Relaxed structures from a DFT study of a free-standing (110) film of 6 cation layers cut from tetragonal (P42/nmc) Hf0.5Zr0.5O2; indexed on a 3.6 × 3.6 × 5.2 Å cell, Hf and Zr in alternate planes, with 2 HCl taken up on each face per 26 Å² cell

They can include metastable forms, forms that only their symmetry keeps from distorting, and reference structures, such as a clean host or a free molecule. Many lattices were held, and may come from another functional. Learned potentials proposed many of the starting structures, and made any amorphous part.

A film (4 Cl, 4 H, 6 Hf, 24 O and 6 Zr atoms), relaxed in r2SCAN+rVV10:
44
Lattice="5.0625 0 0 0 5.1806 0 0 0 31.3" pbc="T T F"
Cl 1.733 4.533 6.975
Cl 4.26 1.782 7.188
H 4.442 4.51 7.537
H 1.893 2.122 7.622
O 4.239 4.353 8.472
O 1.735 1.928 8.56
Zr 2.483 0.037 9.226
Hf 4.978 2.604 9.403
O 3.733 1.227 10.387
O 1.182 4.08 10.366
O 3.705 3.769 10.692
O 1.107 1.464 10.813
Zr 4.948 0.013 11.832
Hf 2.439 2.654 11.815
O 3.618 1.52 13.025
O 1.062 3.605 12.985
O 3.633 4.124 13.151
O 1.002 0.977 13.296
Hf 4.908 2.567 14.348
Zr 2.398 5.17 14.416
O 3.618 3.591 15.602
O 1.097 4.119 15.639
O 3.629 1.072 15.661
O 1.088 1.602 15.698
Zr 4.93 0.021 16.884
Hf 2.379 2.623 16.952
O 3.539 4.211 18.006
O 1.105 1.065 18.149
O 3.597 1.585 18.314
O 1.091 3.67 18.276
Hf 4.973 2.536 19.486
Zr 2.42 5.177 19.468
O 3.644 3.729 20.489
O 1.179 1.423 20.608
O 3.719 1.113 20.931
O 1.207 3.963 20.913
Hf 2.452 2.587 21.898
Zr 5.018 5.154 22.072
O 4.276 3.26 22.739
O 1.717 0.833 22.826
H 4.435 3.067 23.677
H 1.919 0.677 23.761
Cl 1.741 3.402 24.115
Cl 4.274 0.653 24.325

A film (4 Cl, 4 H, 6 Hf, 24 O and 6 Zr atoms), relaxed in r2SCAN+rVV10:
44
Lattice="5.0625 0 0 0 5.1806 0 0 0 31.3" pbc="T T F"
Cl 2.825 1.225 7.007
Cl 4.713 3.823 7.075
H 0.268 1.187 7.683
H 2.25 3.745 7.675
O 0.465 1.348 8.618
O 2.05 3.915 8.608
Zr 2.389 0.788 9.34
Hf 0.169 3.373 9.376
O 3.735 2.125 10.293
O 3.872 4.695 10.287
O 1.307 2.156 10.759
O 1.243 4.733 10.751
Zr 4.888 0.868 11.677
Hf 2.718 3.462 11.671
O 3.246 0.096 12.661
O 4.321 2.691 12.69
O 0.716 0.736 13.511
O 1.785 3.323 13.477
Hf 0.195 2.556 14.498
Zr 2.347 5.149 14.492
O 3.763 1.269 15.397
O 3.844 3.84 15.39
O 1.313 1.341 15.909
O 1.232 3.911 15.902
Zr 4.878 0.032 16.807
Hf 2.727 2.625 16.801
O 4.318 1.859 17.821
O 3.247 4.445 17.789
O 1.791 2.489 18.609
O 0.715 5.084 18.638
Hf 0.188 1.719 19.628
Zr 2.357 4.312 19.623
O 3.775 0.448 20.549
O 3.84 3.024 20.54
O 1.342 0.486 21.012
O 1.205 3.056 21.007
Hf 2.702 1.808 21.923
Zr 4.922 4.392 21.96
O 4.582 1.265 22.692
O 2.997 3.833 22.681
H 4.782 1.436 23.625
H 2.8 3.994 23.616
Cl 2.182 1.358 24.223
Cl 0.294 3.955 24.293
